Relaxed surfaces of Zn2P2SeS5 (C2/m)

Miller indices refer to the conventional cell with roughly a = 6.0 Å, b = 10.3 Å, c = 13.4 Å, beta = 107.1°. A slab's termination, or an adsorbate's site, needn't be the most stable one. Unless it was free, the lattice is the bulk crystal's, which may come from another functional.

A (001) slab (4 P, 10 S, 2 Se and 4 Zn atoms), relaxed in r2SCAN+rVV10:
20
Lattice="5.938 0 0 -2.9341 5.1625 0 0 0 23.5915" pbc="T T F"
Se 0.474 0.814 6.824
S 3.489 2.585 6.959
S 0.524 4.311 6.959
P 1.524 2.619 7.437
Zn 4.445 0.851 8.571
Zn -1.457 4.285 8.571
P 1.495 2.57 9.636
S 2.467 0.863 10.147
S -0.468 2.571 10.147
S 2.482 4.266 10.161
S 4.453 0.824 13.445
S 1.504 2.584 13.431
S -1.484 4.279 13.445
P 2.491 4.28 13.956
Zn 2.475 0.837 15.021
Zn -0.495 2.565 15.021
P 2.462 4.231 16.155
S 3.462 2.539 16.632
S 0.497 4.265 16.632
Se 0.508 0.874 16.768

A (11-2) slab (12 P, 30 S, 6 Se and 12 Zn atoms), relaxed in r2SCAN+rVV10:
60
Lattice="5.938 0 0 1.9232 14.4658 0 0 0 27.6858" pbc="T T F"
Se 6.153 6.423 6.746
S 4.142 13.447 6.872
Zn 0.479 0.104 8.006
S 4.692 1.72 7.985
Zn 4.347 7.414 8.048
S 2.664 9.05 8.239
S 3.187 5.304 8.291
S 7.119 12.485 8.275
P 5.247 13.177 8.536
P 1.322 5.985 8.574
P 3.591 0.741 9.358
P 1.591 7.953 9.539
S 1.704 1.375 9.681
S 5.615 8.565 9.879
S 6.231 4.909 9.989
S 4.3 12.095 10.013
Zn 2.481 13.372 10.825
Zn 4.593 6.425 10.912
Se 4.608 0.425 11.314
S 2.529 7.582 11.339
Se 3.467 4.002 11.491
S 7.394 11.216 11.588
Zn 1.486 5.423 12.234
Zn 5.434 12.645 12.245
S 3.509 14.105 12.985
S 5.556 6.904 13.09
S 4.417 10.457 13.115
S 0.521 3.255 13.172
P 2.473 10.936 13.33
P 4.499 3.702 13.395
P 2.491 12.918 14.291
P 4.517 5.684 14.356
S 6.469 13.364 14.514
S 2.573 6.162 14.571
S 1.434 9.716 14.596
S 3.481 2.515 14.701
Zn 1.556 3.975 15.441
Zn 5.504 11.196 15.452
S 5.534 5.403 16.098
Se 3.523 12.618 16.194
S 4.46 9.037 16.347
Se 0.459 1.729 16.372
Zn 2.397 10.194 16.774
Zn 4.508 3.248 16.86
S 2.69 4.525 17.673
S 6.697 11.711 17.697
S 1.375 8.054 17.806
S 3.363 0.779 18.005
P 5.399 8.667 18.147
P 1.476 1.413 18.328
P 1.743 3.443 19.15
P 5.668 10.635 19.112
S 5.809 4.135 19.411
S 4.326 7.57 19.447
S 3.803 11.315 19.395
Zn 2.642 9.205 19.638
S 0.374 0.434 19.701
Zn 4.587 2.05 19.679
S 2.848 3.172 20.814
Se 6.775 10.197 20.939

A (001) slab (8 P, 20 S, 4 Se and 8 Zn atoms), relaxed in r2SCAN+rVV10 with the first 20 atoms held:
40
Lattice="5.938 0 0 -2.9341 5.1625 0 0 0 36.2664" pbc="T T F"
Se 0.469 0.805 13.307
S 3.48 2.579 13.402
S 0.523 4.3 13.402
P 1.522 2.616 13.885
Zn 4.432 0.854 15.018
Zn -1.448 4.275 15.018
P 1.498 2.574 16.066
S 2.466 0.876 16.582
S -0.456 2.577 16.582
S 2.482 4.265 16.581
S 4.454 0.811 19.684
S 1.504 2.585 19.685
S -1.496 4.273 19.684
P 2.488 4.276 20.201
Zn 2.488 0.834 21.249
Zn -0.504 2.575 21.249
P 2.464 4.234 22.382
S 3.463 2.55 22.864
S 0.506 4.271 22.864
Se 0.513 0.882 22.959
S 2.517 4.326 6.734
S 2.459 0.854 6.754
S -0.473 2.56 6.754
P 0.497 0.854 7.271
Zn 3.495 2.583 8.324
Zn 0.519 4.315 8.324
P 0.473 0.813 9.47
S 4.446 0.851 9.949
S -1.457 4.286 9.949
Se 1.529 2.628 10.058
Se 2.456 4.222 26.208
S 2.474 0.836 26.318
S -0.495 2.565 26.318
P 0.509 0.875 26.796
Zn 3.467 2.535 27.942
Zn 0.491 4.267 27.942
P 0.485 0.834 28.995
S 4.461 0.834 29.512
S 1.469 2.524 29.533
S -1.48 4.29 29.512
